Relaxed structures from a DFT study of the aqueous cleavage of the Si-Cl bond of Si(OSiH3)(OH)2-Cl (a cluster model of SiO2 with leftover Cl) by water (helped by HF); 3 further explicit waters

They can include metastable forms and fragments. Learned potentials proposed many of the starting structures.

The reactants' complex (1 Cl, 1 F, 14 H, 7 O and 2 Si atoms, singlet), relaxed in B3LYP-D4 in a continuum of water:
25
pbc="F F F"
O 0.268 1.801 0.714
Si -1.133 1.088 1.127
O -1.939 0.449 -0.124
O -0.774 0.024 2.283
Si -1.014 -1.42 3.047
Cl -2.424 2.5 1.927
O 0.551 2.752 -1.715
F 1.145 -2.172 0.479
O 1.275 0.229 -2.506
O 2.232 -0.068 0.05
O -0.637 -1.465 -1.47
H 1.657 0.627 0.444
H -1.502 -0.275 -0.652
H -1.603 -2.399 2.106
H 0.289 -1.901 3.552
H -1.941 -1.203 4.183
H 0.777 1.891 -2.144
H -0.273 3.041 -2.136
H -0.084 -1.917 -0.796
H 1.683 -0.025 -3.347
H 0.556 -0.424 -2.336
H 1.632 -1.271 0.33
H 2.086 0.046 -0.922
H 0.327 2.251 -0.186
H -1.152 -2.159 -1.91

The products' complex (1 Cl, 1 F, 14 H, 7 O and 2 Si atoms, singlet), relaxed in B3LYP-D4 in a continuum of water:
25
pbc="F F F"
O -0.274 1.996 -1.118
Si -1.184 0.658 -1.39
O -2.677 1.179 -1.775
O -0.581 -0.277 -2.559
Si 0.654 -1.205 -3.145
Cl -1.469 1.094 2.736
O -1.124 -0.221 -0.01
F 2.579 0.324 1.126
O 0.923 -1.569 0.957
O 0.009 -1.608 3.322
O 1.057 2.115 1.244
H -0.269 2.732 -1.75
H -3.347 0.549 -2.081
H 0.506 -2.588 -2.636
H 0.568 -1.194 -4.622
H 1.951 -0.642 -2.702
H -1.365 0.209 0.857
H -0.531 -0.781 3.277
H 1.859 1.197 1.192
H 0.157 -1.13 0.474
H 1.653 -0.861 0.999
H -0.625 -2.323 3.493
H 0.578 -1.677 1.934
H 0.646 2.191 0.344
H 0.305 1.835 1.833

An intermediate (1 Cl, 1 F, 14 H, 7 O and 2 Si atoms, singlet), relaxed in B3LYP-D4 in a continuum of water:
25
pbc="F F F"
O 1.352 0.298 0.335
Si 0.104 0.813 1.299
O -0.197 2.416 1.496
O -0.724 -0.313 2.128
Si -0.698 -1.308 3.444
Cl 1.738 0.979 3.13
O 0.447 0.716 -3.61
F -0.657 2.218 -2.141
O -1.526 -1.558 -1.041
O 1.043 -1.235 -1.912
O -1.073 0.754 -0.057
H 2.208 0.234 0.788
H 0.342 2.845 2.178
H 0.529 -2.136 3.46
H -1.881 -2.192 3.312
H -0.81 -0.531 4.699
H 1.249 1.109 -3.991
H 0.75 -0.054 -3.045
H -0.147 1.568 -2.817
H -2.178 -1.543 -1.76
H -0.647 -1.659 -1.48
H 1.755 -1.876 -2.059
H 1.271 -0.741 -1.087
H -0.927 1.367 -0.835
H -1.321 -0.171 -0.435
